Relaxed structures: In0.5Al0.125Ga0.375As0.6875P0.3125/In0.875Ga0.125P on GaAs(001)

Each layer is strained to the substrate's lattice, and an alloy is one quasirandom cell.

Bulk In0.5Al0.125Ga0.375As0.6875P0.3125, strained in its (001) plane (2 Al, 11 As, 6 Ga, 8 In and 5 P atoms), relaxed in r2SCAN+rVV10:
32
Lattice="7.9917 0 0 0 7.9917 0 0 0 11.9033" pbc="T T T"
In 0.043 0.038 0.698
In 3.962 0.038 0.709
In 0.084 3.96 0.727
Al 3.906 3.954 0.748
As 5.894 4.007 2.142
P 2.098 3.888 2.273
As 6.006 7.976 2.272
As 1.995 0.096 2.387
In 6.007 2.034 3.819
Ga 1.996 2.07 3.78
In 2.03 5.917 3.808
In 5.955 5.955 3.865
P 0.126 2.111 5.214
As 3.882 2 5.322
P 0.015 5.894 5.327
P 3.971 5.996 5.435
In 0.078 0.037 6.702
Al 0.041 3.97 6.661
Ga 3.957 4.01 6.719
Ga 3.914 7.979 6.749
As 6.005 3.901 8.032
As 5.897 0.089 8.147
As 1.989 4.003 8.153
P 2.096 7.985 8.251
Ga 2.035 1.983 9.556
Ga 5.95 2.039 9.589
In 5.959 5.949 9.625
Ga 2.035 6.009 9.574
As 0.007 2.004 10.918
As 3.977 2.109 11.044
As 0.123 5.992 11.041
As 3.868 5.883 11.166

A superlattice of the two layers (3 Al, 15 As, 10 Ga, 35 In and 33 P atoms), relaxed in r2SCAN:
96
Lattice="7.9917 0 0 0 7.9917 0 0 0 35.9042" pbc="T T T"
In 0.033 0.01 0.684
In 3.967 0.022 0.763
In 0.057 3.984 0.799
Al 3.924 3.97 0.783
As 5.88 4.007 2.21
P 2.102 3.912 2.295
As 6.022 7.977 2.3
As 1.972 0.083 2.395
Ga 1.994 2.073 3.776
In 2.027 5.922 3.838
In 6.01 2.025 3.853
In 5.955 5.964 3.9
P 0.135 2.11 5.228
As 3.873 1.995 5.33
P 0.015 5.896 5.351
P 3.968 6.001 5.458
In 0.079 0.04 6.716
Al 0.042 3.968 6.67
Ga 3.954 4.008 6.727
Ga 3.91 7.983 6.762
As 6.006 3.899 8.035
As 5.895 0.089 8.151
As 1.985 4 8.158
P 2.095 7.985 8.257
Ga 2.031 1.979 9.556
Ga 5.951 2.036 9.587
In 5.962 5.948 9.627
Ga 2.034 6.009 9.571
As 0.007 1.985 10.916
As 3.976 2.111 11.03
As 0.127 6.007 11.039
As 3.866 5.877 11.155
In 0.051 0.037 12.626
In 3.966 0.038 12.584
Al 3.9 3.95 12.636
In 0.095 3.957 12.595
As 5.906 4.002 13.991
P 2.089 3.881 14.154
As 5.985 7.967 14.166
As 2.031 0.103 14.292
In 6.006 2.049 15.678
Ga 2.008 2.082 15.686
In 2.043 5.907 15.686
In 5.951 5.923 15.731
P 0.111 2.043 17.07
As 3.912 2.11 17.21
P 0.015 5.963 17.163
P 3.982 5.871 17.305
In 0.043 0.03 18.603
In 0.028 3.976 18.684
Ga 3.977 4.01 18.738
In 3.973 7.972 18.696
P 6.029 0.02 20.133
P 5.913 3.979 20.089
P 1.978 0.015 20.212
P 2.087 3.989 20.151
In 5.996 5.986 21.625
In 2.014 2.016 21.735
In 5.985 2.009 21.667
In 2.001 5.984 21.688
P 4.03 1.996 23.243
P 7.964 2.005 23.226
P 4.018 5.999 23.179
P 7.975 5.987 23.183
In 4.028 4.024 24.73
In 7.961 4.017 24.737
In 4.024 7.966 24.737
In 7.959 7.971 24.744
P 2.007 0.002 26.225
P 2 3.997 26.204
P 5.993 4.099 26.31
P 5.978 7.89 26.332
In 2.019 2.011 27.737
In 5.978 2.01 27.73
In 2.012 5.984 27.733
Ga 5.978 5.98 27.736
P 7.888 6.008 29.116
P 7.989 1.979 29.22
P 4.095 5.907 29.186
P 4.003 2.092 29.289
Ga 4.023 4.024 30.638
In 7.966 4.023 30.662
In 4.024 7.968 30.666
In 7.954 7.96 30.719
P 2.108 4.028 32.022
P 5.881 4.013 32.09
P 2.017 7.971 32.172
P 5.962 7.976 32.26
In 2.038 2.049 33.6
In 5.942 2.056 33.679
In 2.043 5.95 33.652
In 5.931 5.936 33.73
P 0.019 2.041 35.103
P 0.024 5.951 35.138
P 3.961 2.11 35.243
P 3.948 5.881 35.303
